Relaxed crystal structures

WI2Br2 (Cmmm), relaxed in r2SCAN+U+rVV10:
{"group": "Cmmm", "cell": {"a": 8.581, "b": 9.57, "c": 4.04}, "sites": [["W", "2a", 0, 0, 0], ["I", "4j", 0, 0.2037, 0.5], ["Br", "4g", 0.2899, 0, 0]]}

WHI2 (Imm2), relaxed in r2SCAN+U+rVV10:
{"group": "Imm2", "cell": {"a": 5.907, "b": 11.419, "c": 7.287}, "sites": [["W", "4c", 0.2265, 0, 0], ["I", "2a", 0, 0, 0.3356], ["H", "4d", 0, 0.1037, 0.9237], ["I", "2b", 0, 0.5, 0.18], ["I", "4d", 0, 0.3125, 0.6174]]}

WHBr2 (Cmcm), relaxed in r2SCAN+U+rVV10:
{"group": "Cmcm", "cell": {"a": 12.373, "b": 5.313, "c": 5.721}, "sites": [["W", "4a", 0, 0, 0], ["H", "4c", 0, 0.227, 0.25], ["Br", "8g", 0.1421, 0.7549, 0.25]]}

W2HI2Br3 (C2/m), relaxed in r2SCAN+U+rVV10:
{"group": "C2/m", "cell": {"a": 13.777, "b": 12.53, "c": 6.585, "beta": 118.61}, "sites": [["W", "2a", 0, 0, 0], ["W", "2d", 0, 0.5, 0.5], ["W", "4i", 0.2342, 0, 0.1909], ["H", "4i", 0.1293, 0, 0.2887], ["I", "8j", 0.1053, 0.1548, 0.8672], ["Br", "4i", 0.3843, 0, 0.0517], ["Br", "8j", 0.3589, 0.1396, 0.5066]]}

W2HI2Br3 (Ama2), relaxed in r2SCAN+U+rVV10:
{"group": "Ama2", "cell": {"a": 12.151, "b": 11.42, "c": 7.047}, "sites": [["W", "8c", 0.133, 0.9706, 0], ["H", "4b", 0.25, 0.0605, 0.0867], ["I", "4b", 0.25, 0.936, 0.6615], ["Br", "4b", 0.25, 0.795, 0.1285], ["I", "4a", 0, 0, 0.3255], ["Br", "8c", 0.0321, 0.1565, 0.8736]]}

W2HI2Br3 (Ama2), relaxed in r2SCAN+U+rVV10:
{"group": "Ama2", "cell": {"a": 12.813, "b": 11.247, "c": 6.932}, "sites": [["W", "8c", 0.1312, 0.9618, 0], ["H", "4b", 0.25, 0.0481, 0.0789], ["I", "4b", 0.25, 0.9293, 0.6617], ["Br", "4b", 0.25, 0.7902, 0.1335], ["I", "4a", 0, 0, 0.3248], ["Br", "8c", 0.0351, 0.1518, 0.8697]]}

WIBr2 (Amm2), relaxed in HSE06+D3:
{"group": "Amm2", "cell": {"a": 6.05, "b": 11.376, "c": 6.851}, "sites": [["W", "4c", 0.2222, 0, 0], ["I", "2a", 0, 0, 0.3475], ["I", "2b", 0.5, 0, 0.675], ["Br", "4d", 0, 0.1693, 0.853], ["Br", "4e", 0.5, 0.1537, 0.1387]]}

W2HI2Br3 (Cm), relaxed in r2SCAN+U+rVV10:
{"group": "Cm", "cell": {"a": 6.78, "b": 10.6, "c": 7.043, "beta": 110.77}, "sites": [["W", "4b", 0, 0.1456, 0], ["H", "2a", 0.1426, 0, 0.1291], ["Br", "2a", 0.7334, 0, 0.7351], ["I", "4b", 0.2717, 0.3222, 0.2598], ["Br", "4b", 0.2553, 0.1658, 0.792]]}

W2HI2Br3 (Ama2), relaxed in r2SCAN+U+rVV10:
{"group": "Ama2", "cell": {"a": 12.197, "b": 11.966, "c": 6.907}, "sites": [["W", "8c", 0.133, 0.9757, 0], ["H", "4b", 0.25, 0.0614, 0.0906], ["I", "4b", 0.25, 0.9488, 0.6546], ["I", "4b", 0.25, 0.7919, 0.1376], ["Br", "4a", 0, 0, 0.3016], ["Br", "8c", 0.0278, 0.1505, 0.8704]]}

W2HI2Br3 (Ama2), relaxed in r2SCAN+U+rVV10:
{"group": "Ama2", "cell": {"a": 12.845, "b": 11.771, "c": 6.825}, "sites": [["W", "8c", 0.1301, 0.969, 0], ["H", "4b", 0.25, 0.0497, 0.084], ["I", "4b", 0.25, 0.944, 0.6576], ["I", "4b", 0.25, 0.788, 0.1399], ["Br", "4a", 0, 0, 0.2998], ["Br", "8c", 0.0299, 0.1477, 0.8653]]}
